Relaxed structures: I4/mmm SnF4(001) on P63/mmc InGaO3(11-20)

4 cells of SnF4(001) on 1 of InGaO3(11-20), with [110] along [1-100]; the film is strained by +4.6% and +0.1% in the plane and −0.4% along its normal. The learned potential PET-MAD placed the film on the substrate, for up to three pairs of terminations. DFT then relaxed up to 6 Å on each side of the interface, with the rest of the substrate held and the rest of the film rigid, and the same atoms of each slab alone.

The interface (80 F, 22 Ga, 22 In, 66 O and 20 Sn atoms), relaxed in r2SCAN+rVV10:
210
Lattice="5.753 0 0 0 12.0271 0 0 0 51.2" pbc="T T F"
O 4.141 1.071 6.803
O 3.847 4.84 6.755
O 1.613 7.084 6.803
O 1.907 10.853 6.759
O 0.245 3.335 6.862
O 5.511 9.346 6.86
Ga 4.187 2.96 7.036
In 0.028 5.654 6.96
Ga 1.568 8.974 7.036
In 5.726 11.667 6.96
In 2.872 0.064 8.379
O 0.965 1.006 8.4
In 2.881 6.08 8.378
O 4.788 7.021 8.399
O 2.98 2.9 8.504
Ga 1.085 2.981 8.491
O 2.774 8.911 8.504
Ga 4.669 8.995 8.49
O 1.109 4.961 8.664
O 4.646 10.973 8.664
O 0.05 2.939 10.125
O 3.876 4.973 10.12
O 5.703 8.95 10.124
O 1.877 10.986 10.12
In 5.741 0.053 10.17
O 3.823 1.057 10.174
Ga 3.882 3.018 10.186
In 0.012 6.068 10.17
O 1.93 7.071 10.174
Ga 1.872 9.032 10.186
In 2.877 0 11.807
O 0.959 1.052 11.807
Ga 0.959 3.007 11.807
O 2.877 3.007 11.807
O 0.959 4.962 11.807
In 2.877 6.014 11.807
O 4.794 7.065 11.807
O 2.877 9.02 11.807
Ga 4.794 9.02 11.807
O 4.794 10.976 11.807
In 0 0 13.468
O 3.835 1.052 13.468
O 0 3.007 13.468
Ga 3.835 3.007 13.468
O 3.835 4.962 13.468
In 0 6.014 13.468
O 1.918 7.065 13.468
O 0 9.02 13.468
Ga 1.918 9.02 13.468
O 1.918 10.976 13.468
In 2.877 0 15.129
O 0.959 1.052 15.129
Ga 0.959 3.007 15.129
O 2.877 3.007 15.129
O 0.959 4.962 15.129
In 2.877 6.014 15.129
O 4.794 7.065 15.129
O 2.877 9.02 15.129
Ga 4.794 9.02 15.129
O 4.794 10.976 15.129
In 0 0 16.79
O 3.835 1.052 16.79
O 0 3.007 16.79
Ga 3.835 3.007 16.79
O 3.835 4.962 16.79
In 0 6.014 16.79
O 1.918 7.065 16.79
O 0 9.02 16.79
Ga 1.918 9.02 16.79
O 1.918 10.976 16.79
In 2.877 0 18.45
O 0.959 1.052 18.45
Ga 0.959 3.007 18.45
O 2.877 3.007 18.45
O 0.959 4.962 18.45
In 2.877 6.014 18.45
O 4.794 7.065 18.45
O 2.877 9.02 18.45
Ga 4.794 9.02 18.45
O 4.794 10.976 18.45
O 3.866 1.042 20.135
Ga 3.869 2.99 20.083
O 0.037 3.07 20.126
O 3.825 4.952 20.077
In 5.745 5.964 20.089
O 1.887 7.056 20.135
Ga 1.884 9.004 20.083
O 5.716 9.083 20.126
O 1.927 10.966 20.076
In 0.008 11.978 20.089
O 1.092 1.059 21.599
O 4.661 7.072 21.598
O 2.941 3.124 21.745
O 2.813 9.137 21.744
Ga 1.049 3.031 21.775
Ga 4.704 9.044 21.775
O 0.947 4.998 21.852
In 2.878 5.925 21.87
O 4.806 11.011 21.853
In 2.875 11.94 21.87
In 0.019 0.344 23.289
Ga 4.114 3.042 23.253
In 5.734 6.358 23.289
Ga 1.639 9.055 23.252
O 3.817 1.157 23.44
O 0.187 2.683 23.396
O 4.117 4.93 23.411
O 1.936 7.171 23.438
O 5.566 8.697 23.397
O 1.636 10.943 23.41
F 2.951 3.135 25.437
F 2.819 9.149 25.438
F 5.75 0.108 25.527
F 0.016 6.116 25.525
F 1.444 1.622 27.291
F 4.334 1.619 27.32
Sn 2.89 3.128 27.331
F 1.445 4.633 27.3
F 4.331 4.641 27.326
F 1.437 7.633 27.316
F 4.328 7.636 27.289
Sn 2.882 9.142 27.331
F 4.328 10.646 27.303
F 1.439 10.654 27.328
Sn 0.008 0.121 27.431
Sn 0.009 6.135 27.429
F 2.879 3.123 29.217
F 2.893 9.137 29.218
F 0.008 0.126 29.314
F 2.887 0.124 29.274
F 0.011 3.129 29.275
F 0.01 6.139 29.313
F 2.886 6.136 29.274
F 0.009 9.143 29.275
Sn 2.887 0.123 31.168
F 1.448 1.626 31.168
F 4.324 1.626 31.168
Sn 0.011 3.13 31.168
F 1.448 4.633 31.168
F 4.325 4.633 31.168
Sn 2.887 6.137 31.168
F 1.448 7.64 31.168
F 4.324 7.64 31.168
Sn 0.011 9.143 31.168
F 1.448 10.647 31.168
F 4.325 10.646 31.168
F 0.009 0.122 33.061
F 2.887 0.122 33.062
F 0.01 3.129 33.062
F 2.885 3.129 33.061
F 0.009 6.136 33.061
F 2.887 6.135 33.062
F 0.01 9.142 33.062
F 2.885 9.143 33.061
Sn 0.011 0.123 34.955
F 1.448 1.626 34.954
F 4.325 1.626 34.954
Sn 2.887 3.13 34.955
F 1.448 4.633 34.954
F 4.324 4.633 34.954
Sn 0.011 6.137 34.955
F 1.448 7.64 34.954
F 4.325 7.64 34.954
Sn 2.887 9.143 34.955
F 1.448 10.646 34.954
F 4.324 10.647 34.954
F 0.01 0.122 36.848
F 2.885 0.122 36.847
F 0.009 3.129 36.847
F 2.887 3.129 36.848
F 0.01 6.135 36.848
F 2.885 6.136 36.847
F 0.009 9.143 36.847
F 2.887 9.142 36.848
Sn 2.887 0.123 38.741
F 1.448 1.626 38.74
F 4.324 1.626 38.74
Sn 0.011 3.13 38.741
F 1.448 4.633 38.74
F 4.325 4.633 38.74
Sn 2.887 6.137 38.741
F 1.448 7.64 38.74
F 4.324 7.64 38.74
Sn 0.011 9.143 38.741
F 1.448 10.647 38.74
F 4.325 10.646 38.74
F 0.068 0.099 40.645
F 2.867 0.136 40.63
F 2.944 3.106 40.645
F 5.743 3.143 40.63
F 0.068 6.112 40.645
F 2.867 6.15 40.63
F 2.944 9.119 40.645
F 5.743 9.157 40.63
Sn 0.039 0.099 42.528
Sn 2.916 3.106 42.528
Sn 0.039 6.112 42.528
Sn 2.916 9.119 42.528
F 1.485 1.595 42.567
F 4.362 1.618 42.572
F 1.486 4.624 42.572
F 4.361 4.602 42.567
F 1.485 7.609 42.567
F 4.362 7.631 42.572
F 1.486 10.638 42.572
F 4.361 10.616 42.567
F 0.036 0.109 44.407
F 2.913 3.116 44.407
F 0.036 6.122 44.407
F 2.913 9.129 44.407

The strained slab of I4/mmm SnF4(001) alone (80 F and 20 Sn atoms), relaxed in r2SCAN+rVV10:
100
Lattice="5.753 0 0 0 12.0271 0 0 0 32" pbc="T T F"
F 0.01 0.127 6.528
F 2.887 3.133 6.528
F 0.009 6.142 6.525
F 2.886 9.144 6.526
Sn 0.01 0.126 8.396
F 1.448 1.63 8.38
F 4.326 1.63 8.38
Sn 2.887 3.133 8.396
F 1.449 4.636 8.38
F 4.323 4.637 8.379
Sn 0.01 6.14 8.392
F 1.446 7.644 8.377
F 4.326 7.645 8.379
Sn 2.886 9.146 8.393
F 1.448 10.649 8.378
F 4.327 10.648 8.38
F 0.012 0.128 10.278
F 2.889 0.13 10.332
F 0.012 3.135 10.332
F 2.888 3.133 10.28
F 0.012 6.143 10.276
F 2.889 6.145 10.331
F 0.013 9.147 10.331
F 2.888 9.144 10.277
Sn 2.891 0.13 12.215
F 1.452 1.633 12.214
F 4.328 1.633 12.214
Sn 0.014 3.137 12.215
F 1.451 4.64 12.214
F 4.328 4.64 12.214
Sn 2.891 6.144 12.215
F 1.452 7.647 12.214
F 4.328 7.647 12.214
Sn 0.014 9.15 12.215
F 1.451 10.654 12.214
F 4.328 10.653 12.214
F 0.012 0.129 14.107
F 2.89 0.129 14.108
F 0.014 3.136 14.108
F 2.889 3.136 14.107
F 0.012 6.143 14.107
F 2.89 6.143 14.108
F 0.014 9.149 14.108
F 2.889 9.15 14.107
Sn 0.014 0.13 16.001
F 1.451 1.633 16
F 4.328 1.633 16
Sn 2.891 3.137 16.001
F 1.452 4.64 16
F 4.328 4.64 16
Sn 0.014 6.144 16.001
F 1.451 7.647 16
F 4.328 7.647 16
Sn 2.891 9.15 16.001
F 1.452 10.653 16
F 4.328 10.654 16
F 0.014 0.129 17.894
F 2.889 0.129 17.893
F 0.012 3.136 17.893
F 2.89 3.136 17.894
F 0.014 6.143 17.894
F 2.889 6.143 17.893
F 0.012 9.15 17.893
F 2.89 9.149 17.894
Sn 2.891 0.13 19.787
F 1.452 1.633 19.787
F 4.328 1.633 19.787
Sn 0.014 3.137 19.787
F 1.451 4.64 19.787
F 4.328 4.64 19.787
Sn 2.891 6.144 19.787
F 1.452 7.647 19.787
F 4.328 7.647 19.787
Sn 0.014 9.15 19.787
F 1.451 10.654 19.787
F 4.328 10.653 19.787
F 0.071 0.106 21.692
F 2.87 0.143 21.677
F 2.948 3.113 21.692
F 5.747 3.15 21.677
F 0.071 6.12 21.692
F 2.87 6.157 21.677
F 2.948 9.126 21.692
F 5.747 9.164 21.677
Sn 0.043 0.106 23.574
F 1.488 1.602 23.613
F 4.366 1.625 23.619
Sn 2.919 3.113 23.574
F 1.49 4.631 23.619
F 4.365 4.609 23.613
Sn 0.043 6.12 23.574
F 1.488 7.616 23.613
F 4.366 7.638 23.619
Sn 2.919 9.126 23.574
F 1.49 10.645 23.619
F 4.365 10.623 23.613
F 0.04 0.116 25.453
F 2.917 3.123 25.453
F 0.04 6.13 25.453
F 2.917 9.136 25.453
